Relaxed surfaces of Cu2S (P-31c)

Miller indices refer to the conventional cell with roughly a = 7.9 Å, c = 6.7 Å. A slab's termination, or an adsorbate's site, needn't be the most stable one. Unless it was free, the lattice is the bulk crystal's, which may come from another functional.

A (20-21) slab (64 Cu and 32 S atoms), relaxed in r2SCAN with the first 36 atoms held:
96
Lattice="7.8399 0 0 3.92 15.0414 0 0 0 25.7521" pbc="T T F"
Cu 3.92 10.55 10.604
S 3.92 6.525 11.128
S 7.84 6.534 11.109
S 5.899 14.06 11.099
S 9.781 14.06 11.099
Cu 5.881 7.818 11.155
Cu 5.879 1.235 11.568
S 3.92 2.519 11.614
S 7.84 2.528 11.595
S 5.899 10.035 11.623
S 9.781 10.035 11.623
Cu 3.92 13.544 12.119
Cu 7.327 4.606 12.337
Cu 6.394 12.127 12.338
Cu 2.474 0.834 12.361
Cu 3.407 8.354 12.362
Cu 1.961 3.316 12.621
Cu 7.84 9.529 12.624
Cu 3.92 5.513 13.129
Cu 9.799 11.725 13.131
Cu 5.366 2.915 13.414
Cu 8.353 6.687 13.39
Cu 4.433 10.435 13.415
Cu 9.286 14.208 13.391
Cu 7.84 1.497 13.633
S 1.979 5.007 14.129
S 5.861 5.007 14.129
S 7.84 12.523 14.138
S 3.92 12.513 14.157
Cu 5.881 13.806 14.184
Cu 5.879 7.223 14.597
S 3.92 8.507 14.643
S 7.84 8.517 14.624
S 1.979 0.981 14.653
S 5.861 0.981 14.653
Cu 7.84 4.491 15.148
S 2.666 8.544 7.27
S 4.459 0.662 7.64
Cu 2.196 6.476 7.608
S 6.238 8.252 7.76
Cu 8.391 8.52 7.853
Cu 8.272 13.55 7.91
S 0.164 0.489 8.041
Cu 2.36 0.519 8.11
S 8.993 4.658 8.139
Cu 4.546 9.703 8.071
Cu 6.334 1.985 8.17
S 8.054 11.393 8.233
Cu 5.776 6.224 8.292
Cu 0.971 2.532 8.441
S 5.475 4.063 8.401
Cu 3.264 4.235 8.425
S 4.295 11.804 8.718
Cu 9.979 10.204 8.918
Cu 11.162 13.733 9.304
Cu 3.409 7.857 9.353
Cu 6.677 9.73 9.449
Cu 6.408 12.464 9.45
Cu 4.042 1.965 9.451
Cu 7.234 4.719 9.787
Cu 1.97 5.871 10.033
Cu 8.996 12.304 10.014
Cu 7.793 14.624 10.04
Cu 0.651 0.785 10.294
Cu 8.819 8.418 10.36
Cu 4.635 4.424 10.546
Cu 7.125 10.618 15.207
Cu 2.941 6.624 15.392
Cu 11.109 14.257 15.458
Cu 3.967 0.417 15.712
Cu 2.764 2.737 15.738
Cu 9.79 9.171 15.72
Cu 4.526 10.322 15.965
Cu 5.352 2.577 16.302
Cu 5.083 5.312 16.303
Cu 7.718 13.076 16.302
Cu 0.598 1.309 16.448
Cu 8.351 7.184 16.399
Cu 1.781 4.838 16.834
S 7.464 3.237 17.034
Cu 8.496 10.806 17.327
Cu 10.789 12.51 17.311
S 6.285 10.978 17.351
S 3.705 3.649 17.519
Cu 5.984 8.818 17.46
S 2.767 10.383 17.614
Cu 5.426 13.057 17.583
Cu 9.4 14.523 17.642
Cu 7.214 5.338 17.681
S 11.596 14.553 17.711
Cu 3.488 1.491 17.842
Cu 3.369 6.521 17.899
S 5.522 6.789 17.992
Cu 9.564 8.565 18.145
S 7.301 14.38 18.112
S 9.094 6.497 18.483

A (20-21) slab (64 Cu and 32 S atoms), relaxed in r2SCAN with the first 48 atoms held:
96
Lattice="7.8399 0 0 3.92 15.0414 0 0 0 28.7814" pbc="T T F"
S 1.979 0.981 11.623
S 5.861 0.981 11.623
Cu 5.879 7.223 11.568
S 3.92 8.507 11.614
S 7.84 8.517 11.595
Cu 7.84 4.491 12.119
Cu 2.474 3.074 12.338
Cu 7.327 10.595 12.337
Cu 2.474 6.822 12.361
Cu 11.247 14.342 12.362
Cu 3.92 0.476 12.624
Cu 9.801 9.304 12.621
Cu 5.879 2.672 13.131
Cu 3.92 11.501 13.129
Cu 0.513 1.382 13.415
Cu 5.366 5.155 13.391
Cu 5.366 8.903 13.414
Cu 8.353 12.676 13.39
Cu 7.84 7.485 13.633
S 3.92 3.47 14.138
S 5.861 10.995 14.129
S 9.819 10.995 14.129
S 7.84 3.46 14.157
Cu 1.961 4.753 14.184
Cu 5.879 13.212 14.597
S 3.92 14.495 14.643
S 7.84 14.505 14.624
S 1.979 6.97 14.653
S 5.861 6.97 14.653
Cu 7.84 10.48 15.148
Cu 3.407 1.542 15.366
Cu 7.327 5.289 15.392
Cu 2.474 9.062 15.367
Cu 10.314 12.81 15.391
Cu 5.881 0.251 15.65
Cu 3.92 6.464 15.653
Cu 7.84 2.448 16.158
Cu 5.879 8.661 16.161
Cu 4.433 3.623 16.419
Cu 8.353 7.37 16.444
Cu 5.366 11.143 16.42
Cu 5.366 14.892 16.443
Cu 7.84 13.474 16.663
S 1.941 1.942 17.158
S 5.899 1.942 17.158
S 7.84 9.448 17.187
S 3.92 9.458 17.168
Cu 9.801 10.742 17.213
S 6.448 14.356 7.514
Cu 7.109 0.969 7.834
S 10.294 13.974 7.798
Cu 1.736 1.358 7.915
S 7.927 3.01 7.907
Cu 4.573 0.3 8.027
S 3.969 2.723 8.192
Cu 4.602 14.039 8.751
Cu 1.794 3.553 9.312
Cu 7.263 13.613 9.389
Cu 5.642 1.973 9.597
Cu 7.141 3.959 9.729
Cu 3.222 1.519 9.927
Cu 10.148 14.585 9.927
Cu 4.183 4.022 10.001
Cu 8.181 1.458 10.051
S 4.377 12.702 10.832
Cu 8.348 6.52 10.911
Cu 4.087 10.541 10.944
S 2.134 4.987 11.033
S 7.949 12.318 11.039
S 5.802 5.063 11.105
Cu 10.095 12.399 11.291
Cu 6.276 13.724 11.726
Cu 1.564 4.241 17.055
Cu 5.584 5.566 17.49
S 7.731 5.647 17.743
S 9.878 12.902 17.676
S 5.705 12.978 17.748
Cu 3.753 7.424 17.837
S 3.463 5.263 17.95
Cu 7.332 11.445 17.87
Cu 3.579 1.466 18.73
Cu 3.657 13.943 18.78
Cu 0.697 1.404 18.854
Cu 5.532 3.38 18.855
Cu 8.538 14.006 19.053
Cu 6.117 0.951 19.185
Cu 8.417 4.352 19.392
Cu 6.046 14.412 19.469
Cu 3.238 3.926 20.03
S 7.791 0.2 20.589
Cu 7.187 2.623 20.754
Cu 2.184 1.566 20.866
Cu 4.651 1.955 20.948
S 7.753 14.955 20.874
S 5.385 3.991 20.983
S 1.392 3.609 21.267

A (11-20) slab (48 Cu and 24 S atoms), relaxed in r2SCAN with the first 32 atoms held:
72
Lattice="6.7109 0 0 0 13.5791 0 0 0 26.9277" pbc="T T F"
S 1.678 1.142 11.485
Cu 3.867 1.725 11.503
Cu 2.844 5.065 11.505
S 5.033 5.647 11.523
S 1.678 7.932 11.523
Cu 6.199 8.514 11.505
Cu 0.512 11.854 11.503
S 5.033 12.437 11.485
Cu 0.512 5.954 12.018
Cu 3.867 7.625 12.018
Cu 0.512 2.56 12.951
Cu 3.867 11.019 12.951
Cu 1.678 0 13.464
Cu 5.033 0 13.464
S 5.033 2.285 13.464
S 1.678 4.526 13.464
Cu 5.033 4.526 13.464
Cu 1.678 9.053 13.464
S 5.033 9.053 13.464
S 1.678 11.294 13.464
Cu 2.844 2.56 13.977
Cu 6.199 11.019 13.977
Cu 2.844 5.954 14.91
Cu 6.199 7.625 14.91
S 1.678 1.142 15.443
Cu 6.199 1.725 15.425
Cu 0.512 5.065 15.423
S 5.033 5.647 15.405
S 1.678 7.932 15.405
Cu 3.867 8.514 15.423
Cu 2.844 11.854 15.425
S 5.033 12.437 15.443
S 5.442 5.45 7.162
S 2.087 8.129 7.162
Cu 0.399 6.81 7.49
Cu 3.754 6.769 7.49
Cu 4.493 3.975 8.537
Cu 1.138 9.604 8.537
Cu 0.153 4.685 8.815
Cu 3.509 8.894 8.815
S 2.313 4.647 9.27
S 5.668 8.932 9.27
S 4.743 1.934 9.402
S 1.387 11.645 9.402
Cu 5.375 6.692 9.482
Cu 2.02 6.888 9.482
Cu 6.56 1.284 10.328
Cu 3.205 12.295 10.328
Cu 1.398 3.187 10.596
Cu 4.753 10.392 10.596
Cu 5.558 3.587 10.759
Cu 2.202 9.992 10.759
Cu 4.509 3.587 16.169
Cu 1.153 9.992 16.169
Cu 1.958 3.187 16.332
Cu 5.313 10.392 16.332
Cu 3.506 1.284 16.6
Cu 0.15 12.295 16.6
Cu 4.691 6.692 17.446
Cu 1.336 6.888 17.446
S 5.324 1.934 17.526
S 1.968 11.645 17.526
S 1.042 4.647 17.657
S 4.398 8.932 17.657
Cu 3.202 4.685 18.113
Cu 6.558 8.894 18.113
Cu 5.573 3.975 18.391
Cu 2.218 9.604 18.391
Cu 2.957 6.81 19.438
Cu 6.312 6.769 19.438
S 4.624 5.45 19.766
S 1.269 8.129 19.766

A (2-1-12) slab (80 Cu and 40 S atoms), relaxed in r2SCAN with the first 46 atoms held:
120
Lattice="10.3199 0 0 0 13.5791 0 0 0 26.5509" pbc="T T F"
Cu 4.437 9.35 11.227
Cu 9.597 11.019 11.227
S 2.594 1.142 11.27
Cu 0.723 2.56 11.337
Cu 5.883 4.229 11.337
S 7.754 5.647 11.27
S 2.566 7.932 11.294
S 7.726 12.437 11.294
Cu 8.889 7.625 11.834
Cu 3.729 12.743 11.834
Cu 8.498 1.725 12.168
Cu 3.338 5.065 12.168
Cu 1.091 0 12.556
S 6.251 2.263 12.556
S 1.091 4.526 12.556
Cu 6.251 6.79 12.556
Cu 1.091 9.053 12.556
S 6.251 9.074 12.556
S 1.091 11.294 12.556
Cu 6.251 11.316 12.556
Cu 4.004 1.725 12.945
Cu 9.164 5.065 12.945
Cu 3.613 7.625 13.279
Cu 8.773 12.743 13.279
S 9.908 1.142 13.843
Cu 1.459 2.56 13.776
Cu 6.619 4.229 13.776
S 4.748 5.647 13.843
S 9.936 7.932 13.819
S 4.776 12.437 13.819
Cu 8.065 9.35 13.886
Cu 2.905 11.019 13.886
Cu 5.911 0.836 14.383
Cu 0.751 5.954 14.383
Cu 5.52 8.514 14.717
Cu 0.36 11.854 14.717
Cu 3.273 0 15.106
S 3.273 2.285 15.106
Cu 8.433 2.263 15.106
Cu 3.273 4.526 15.106
S 8.433 4.505 15.106
Cu 8.433 6.79 15.106
S 3.273 9.053 15.106
S 8.433 11.316 15.106
Cu 1.026 8.514 15.494
Cu 6.186 11.854 15.494
S 2.882 9.263 6.994
S 8.042 11.105 6.994
S 2.127 2.313 7.388
S 7.287 4.476 7.388
Cu 6.777 9.663 7.897
Cu 1.617 10.705 7.897
Cu 1.808 7.773 8.057
Cu 6.968 12.596 8.057
Cu 4.126 1.883 8.153
Cu 9.286 4.906 8.153
S 6.146 1.067 8.301
S 0.986 5.723 8.301
S 5.833 7.73 8.288
S 0.673 12.639 8.288
Cu 7.969 2.748 8.589
Cu 2.809 4.041 8.589
Cu 4.392 9.667 8.634
Cu 9.552 10.702 8.634
Cu 0.475 2.83 8.797
Cu 5.635 3.96 8.797
Cu 2.111 0.644 9.033
Cu 7.271 6.146 9.033
Cu 9.979 7.187 9.288
Cu 4.819 13.181 9.288
Cu 4.096 7.423 9.675
Cu 9.256 12.945 9.675
S 9.318 1.69 10.017
S 4.158 5.1 10.017
S 8.961 8.971 10.042
Cu 1.001 9.264 9.97
Cu 6.161 11.105 9.97
S 3.801 11.398 10.042
Cu 6.594 8.516 10.263
Cu 1.434 11.853 10.263
Cu 6.136 1.812 10.38
Cu 0.976 4.977 10.38
Cu 3.798 2.926 10.626
Cu 8.958 3.863 10.626
Cu 10.29 0.92 16.225
Cu 5.13 5.87 16.225
S 6.717 7.546 16.343
S 1.557 12.823 16.343
S 6.591 1.657 16.389
S 1.431 5.133 16.389
Cu 4.989 3.282 16.482
Cu 10.149 3.508 16.482
Cu 2.756 7.1 16.666
Cu 7.916 13.268 16.666
Cu 6.521 9.656 16.879
Cu 1.361 10.713 16.879
Cu 3.175 1.49 17.191
Cu 8.335 5.299 17.191
Cu 3.951 9.21 17.27
Cu 9.111 11.158 17.27
S 0.043 9.024 17.502
S 5.203 11.345 17.502
Cu 8.407 2.043 17.575
Cu 3.247 4.747 17.575
Cu 5.583 0.118 17.697
Cu 0.423 6.671 17.697
Cu 8.458 7.794 17.669
Cu 3.298 12.575 17.669
S 0.158 2.049 18.365
S 5.318 4.741 18.365
Cu 1.868 8.645 18.591
Cu 7.028 11.724 18.591
Cu 9.501 0.077 18.651
Cu 4.341 6.712 18.651
Cu 4.389 2.836 18.892
Cu 9.549 3.953 18.892
S 3.895 0.754 19.152
S 9.055 6.036 19.152
S 3.825 8.62 19.428
S 8.985 11.749 19.428

A (10-11) slab (48 Cu and 24 S atoms), relaxed in r2SCAN with the first 32 atoms held:
72
Lattice="7.8399 0 0 3.92 9.5465 0 0 0 29.2542" pbc="T T F"
Cu 3.92 5.148 11.843
S 1.979 0.367 11.85
S 5.861 0.367 11.85
Cu 3.407 8.085 12.018
Cu 8.353 6.179 12.463
S 1.979 4.351 12.631
S 5.861 4.351 12.631
Cu 7.84 9.116 12.638
Cu 2.474 2.124 13.192
Cu 7.84 3.538 13.434
Cu 0.513 0.178 13.677
Cu 5.879 1.492 13.817
Cu 5.879 6.304 13.779
S 3.92 7.507 14.229
S 7.84 7.522 14.214
Cu 2.474 5.672 14.404
Cu 5.366 3.764 14.851
S 3.92 1.929 15.025
S 7.84 1.913 15.04
Cu 9.801 7.943 15.437
Cu 1.961 3.131 15.476
Cu 7.327 9.257 15.578
Cu 7.84 5.897 15.82
Cu 5.366 7.311 16.062
Cu 7.84 0.319 16.616
S 5.861 5.085 16.623
S 9.819 5.085 16.623
Cu 7.327 3.256 16.791
Cu 4.433 1.35 17.236
Cu 3.92 4.287 17.411
S 5.861 9.068 17.404
S 9.819 9.068 17.404
S 6.37 0.517 6.794
Cu 4.308 0.291 7.472
S 6.119 9.451 7.6
Cu 8.126 1.159 8.073
Cu 5.797 2.06 8.365
Cu 10.492 8.737 8.514
S 3.995 3.266 8.74
Cu 7.118 8.103 8.986
S 8.467 2.93 9.409
Cu 3.93 5.311 9.373
Cu 2.17 0.847 9.671
Cu 4.704 0.314 9.939
S 3.738 7.374 9.903
Cu 9.398 7.23 10.227
S 7.401 6.399 10.329
Cu 7.068 1.636 10.513
Cu 2.559 3.383 10.56
Cu 5.081 3.249 10.668
Cu 7.365 4.151 10.9
Cu 5.824 7.75 11.2
Cu 2.016 1.686 18.054
Cu 8.315 5.285 18.355
Cu 2.759 6.186 18.586
Cu 5.281 6.052 18.694
Cu 8.611 7.799 18.741
S 8.279 3.036 18.925
Cu 6.282 2.205 19.027
Cu 10.976 9.121 19.315
S 4.102 2.061 19.351
Cu 5.67 8.588 19.583
S 7.213 6.505 19.845
Cu 3.91 4.124 19.881
Cu 0.722 1.333 20.268
S 3.844 6.17 20.514
Cu 5.188 0.698 20.74
Cu 9.883 7.375 20.889
Cu 7.554 8.276 21.181
S 5.641 9.531 21.654
Cu 11.372 9.144 21.783
S 9.31 8.918 22.46
